Relaxed structures: P63/mmc AlTi4N3(0001) on R-3m Bi(0001)

7 cells of AlTi4N3(0001) on 3 of Bi(0001), with [5-4-10] along [10-10]; the film is strained by −0.6% and −0.6% in the plane and +0.5% along its normal. The learned potential PET-MAD placed the film on the substrate, for up to three pairs of terminations. DFT then relaxed up to 6 Å on each side of the interface, with the rest of the substrate held and the rest of the film rigid, and the same atoms of each slab alone.

The interface (7 Al, 18 Bi, 21 N and 28 Ti atoms), relaxed in r2SCAN+rVV10:
74
Lattice="0 7.8353 0 -6.7855 -3.9176 0 0 0 34.56" pbc="T T F"
Bi -2.268 -1.302 6.53
Bi -4.53 2.616 6.53
Bi -0.006 2.616 6.53
Bi -4.531 0.007 8.131
Bi -0.007 0.007 8.131
Bi -2.269 3.925 8.131
Bi -4.527 -2.613 10.677
Bi -2.265 1.305 10.677
Bi -0.003 5.223 10.677
Bi -2.266 -1.307 12.294
Bi -0.004 2.613 12.27
Bi -4.535 2.613 12.413
Bi -4.417 0.014 14.523
Bi -2.322 3.969 14.519
Bi -0.017 7.724 14.568
Bi -6.688 1.278 16.244
Bi -4.54 5.131 16.241
Bi -2.324 1.391 16.255
Ti -4.149 0.884 18.675
Ti -6.086 3.137 18.674
Ti -3.166 3.687 18.671
Ti -2.203 6.488 18.689
Ti -5.104 -1.891 18.781
Ti -1.221 1.434 18.77
Ti -0.284 4.245 18.778
N -2.534 0.325 19.846
N -4.466 2.57 19.816
N -3.485 5.365 19.846
N -0.59 5.938 19.848
N -6.389 -3.037 19.854
N -5.435 -0.211 19.855
N -1.573 3.119 19.852
Ti -6.728 -1.349 21.081
Ti -3.822 -0.778 21.063
Ti -0.902 -0.231 21.061
Ti -5.756 1.451 21.056
Ti -2.851 2.012 21.055
Ti -4.788 4.247 21.056
Ti -1.889 4.802 21.062
N -5.108 -1.91 22.33
N -4.142 0.893 22.325
N -1.238 1.448 22.33
N -6.079 3.128 22.325
N -3.174 3.687 22.325
N -0.265 4.253 22.33
N -2.203 6.487 22.326
Ti -6.403 -3.027 23.575
Ti -5.434 -0.228 23.575
Ti -2.525 0.331 23.575
Ti -4.464 2.57 23.575
Ti -1.556 3.13 23.575
Ti -3.495 5.368 23.575
Ti -0.587 5.928 23.575
N -6.728 -1.35 24.776
N -3.82 -0.79 24.776
N -0.912 -0.231 24.776
N -5.758 1.448 24.776
N -2.85 2.008 24.776
N -4.789 4.247 24.776
N -1.881 4.806 24.776
Ti -5.112 -1.91 25.935
Ti -4.143 0.889 25.935
Ti -1.234 1.448 25.935
Ti -6.081 3.127 25.935
Ti -3.173 3.687 25.935
Ti -0.265 4.247 25.935
Ti -2.204 6.485 25.935
Al -6.403 -3.029 28.16
Al -5.434 -0.231 28.16
Al -2.526 0.328 28.16
Al -4.465 2.567 28.16
Al -1.557 3.127 28.16
Al -3.495 5.365 28.16
Al -0.587 5.925 28.16

The strained slab of P63/mmc AlTi4N3(0001) alone (7 Al, 21 N and 28 Ti atoms), relaxed in r2SCAN+rVV10:
56
Lattice="0 7.8353 0 -6.7855 -3.9176 0 0 0 23.04" pbc="T T F"
Ti -5.107 -1.915 6.82
Ti -4.138 0.884 6.82
Ti -1.229 1.443 6.82
Ti -6.076 3.122 6.82
Ti -3.168 3.682 6.82
Ti -0.26 4.242 6.82
Ti -2.199 6.48 6.82
N -6.399 -3.033 7.94
N -5.43 -0.235 7.94
N -2.522 0.325 7.94
N -4.461 2.563 7.94
N -1.553 3.123 7.94
N -3.491 5.362 7.94
N -0.583 5.921 7.94
Ti -6.723 -1.354 9.152
Ti -3.815 -0.794 9.152
Ti -0.907 -0.235 9.152
Ti -5.753 1.444 9.152
Ti -2.845 2.004 9.152
Ti -4.784 4.243 9.152
Ti -1.876 4.802 9.152
N -5.107 -1.913 10.421
N -4.137 0.886 10.421
N -1.229 1.445 10.421
N -6.076 3.124 10.421
N -3.168 3.684 10.421
N -0.26 4.244 10.421
N -2.199 6.482 10.421
Ti -6.398 -3.031 11.665
Ti -5.429 -0.233 11.665
Ti -2.521 0.327 11.665
Ti -4.46 2.565 11.665
Ti -1.552 3.125 11.665
Ti -3.49 5.364 11.665
Ti -0.582 5.923 11.665
N -6.723 -1.355 12.866
N -3.815 -0.795 12.866
N -0.907 -0.235 12.866
N -5.754 1.444 12.866
N -2.846 2.003 12.866
N -4.785 4.242 12.866
N -1.876 4.802 12.866
Ti -5.107 -1.914 14.025
Ti -4.138 0.884 14.025
Ti -1.23 1.444 14.025
Ti -6.077 3.123 14.025
Ti -3.169 3.682 14.025
Ti -0.261 4.242 14.025
Ti -2.199 6.481 14.025
Al -6.399 -3.034 16.251
Al -5.429 -0.236 16.251
Al -2.521 0.324 16.251
Al -4.46 2.563 16.251
Al -1.552 3.122 16.251
Al -3.491 5.361 16.251
Al -0.583 5.92 16.251

The interface (7 Al, 18 Bi, 21 N and 28 Ti atoms), relaxed in r2SCAN+rVV10:
74
Lattice="0 7.8353 0 -6.7855 -3.9176 0 0 0 35.84" pbc="T T F"
Bi -2.268 -1.302 7.067
Bi -4.53 2.616 7.067
Bi -0.006 2.616 7.067
Bi -4.531 0.007 8.667
Bi -0.007 0.007 8.667
Bi -2.269 3.925 8.667
Bi -4.527 -2.613 11.214
Bi -2.265 1.305 11.214
Bi -0.003 5.223 11.214
Bi -6.765 -1.31 12.84
Bi -4.535 2.633 12.841
Bi -2.283 6.511 12.843
Bi -4.538 0.044 15.095
Bi -2.225 3.908 15.095
Bi -0.038 7.803 15.096
Bi -4.53 -2.611 16.543
Bi -0.006 5.223 16.881
Bi -2.267 1.308 16.972
Al -4.529 -2.613 19.397
Al -6.5 -0.422 19.363
Al -3.548 0.178 19.4
Al -0.648 0.762 19.402
Al -5.444 2.421 19.364
Al -2.605 2.981 19.401
Al -1.645 5.835 19.363
Ti -6.141 -2.051 21.582
Ti -3.238 -1.496 21.582
Ti -5.182 0.746 21.567
Ti -2.268 1.307 21.592
Ti -4.209 3.548 21.582
Ti -1.296 4.111 21.568
Ti -0.325 6.898 21.569
N -4.852 -0.931 22.741
N -1.942 -0.378 22.74
N -3.889 1.865 22.739
N -0.973 2.43 22.739
N -5.825 4.104 22.741
N -2.913 4.662 22.741
N -0.006 5.223 22.738
Ti -4.53 -2.611 23.947
Ti -6.468 -0.372 23.942
Ti -3.564 0.188 23.946
Ti -0.653 0.744 23.947
Ti -5.5 2.427 23.943
Ti -2.59 2.988 23.946
Ti -1.623 5.783 23.943
N -6.145 -2.051 25.2
N -3.237 -1.492 25.2
N -5.176 0.747 25.2
N -2.268 1.306 25.2
N -4.207 3.545 25.2
N -1.298 4.105 25.2
N -0.329 6.903 25.2
Ti -4.851 -0.928 26.444
Ti -1.943 -0.369 26.444
Ti -3.882 1.87 26.444
Ti -0.974 2.43 26.444
Ti -5.821 4.109 26.444
Ti -2.913 4.668 26.444
Ti -0.004 5.228 26.444
N -4.529 -2.609 27.679
N -6.467 -0.37 27.679
N -3.559 0.19 27.679
N -0.651 0.749 27.679
N -5.498 2.428 27.679
N -2.59 2.988 27.679
N -1.621 5.786 27.679
Ti -6.14 -2.051 28.823
Ti -3.232 -1.491 28.823
Ti -5.17 0.747 28.823
Ti -2.262 1.307 28.823
Ti -4.201 3.546 28.823
Ti -1.293 4.105 28.823
Ti -0.323 6.904 28.823

The strained slab of P63/mmc AlTi4N3(0001) alone (7 Al, 21 N and 28 Ti atoms), relaxed in r2SCAN+rVV10:
56
Lattice="0 7.8353 0 -6.7855 -3.9176 0 0 0 23.04" pbc="T T F"
Al -4.53 -2.612 6.78
Al -6.469 -0.374 6.78
Al -3.561 0.186 6.78
Al -0.653 0.746 6.78
Al -5.5 2.425 6.78
Al -2.592 2.984 6.78
Al -1.622 5.782 6.78
Ti -6.146 -2.053 9.002
Ti -3.237 -1.494 9.002
Ti -5.176 0.745 9.002
Ti -2.268 1.305 9.002
Ti -4.207 3.543 9.002
Ti -1.299 4.103 9.002
Ti -0.329 6.901 9.002
N -4.853 -0.934 10.169
N -1.945 -0.374 10.169
N -3.883 1.864 10.169
N -0.975 2.424 10.169
N -5.822 4.103 10.169
N -2.914 4.663 10.169
N -0.006 5.222 10.169
Ti -4.529 -2.613 11.378
Ti -6.468 -0.374 11.378
Ti -3.559 0.186 11.378
Ti -0.651 0.745 11.378
Ti -5.498 2.424 11.378
Ti -2.59 2.984 11.378
Ti -1.621 5.782 11.378
N -6.145 -2.053 12.628
N -3.237 -1.494 12.628
N -5.176 0.745 12.628
N -2.268 1.305 12.628
N -4.206 3.543 12.628
N -1.298 4.103 12.628
N -0.329 6.901 12.628
Ti -4.851 -0.93 13.872
Ti -1.943 -0.37 13.872
Ti -3.882 1.868 13.872
Ti -0.974 2.428 13.872
Ti -5.82 4.107 13.872
Ti -2.912 4.666 13.872
Ti -0.004 5.226 13.872
N -4.528 -2.61 15.107
N -6.467 -0.372 15.107
N -3.559 0.188 15.107
N -0.651 0.748 15.107
N -5.498 2.427 15.107
N -2.59 2.986 15.107
N -1.62 5.785 15.107
Ti -6.139 -2.053 16.251
Ti -3.231 -1.493 16.251
Ti -5.17 0.746 16.251
Ti -2.262 1.305 16.251
Ti -4.201 3.544 16.251
Ti -1.293 4.104 16.251
Ti -0.323 6.902 16.251
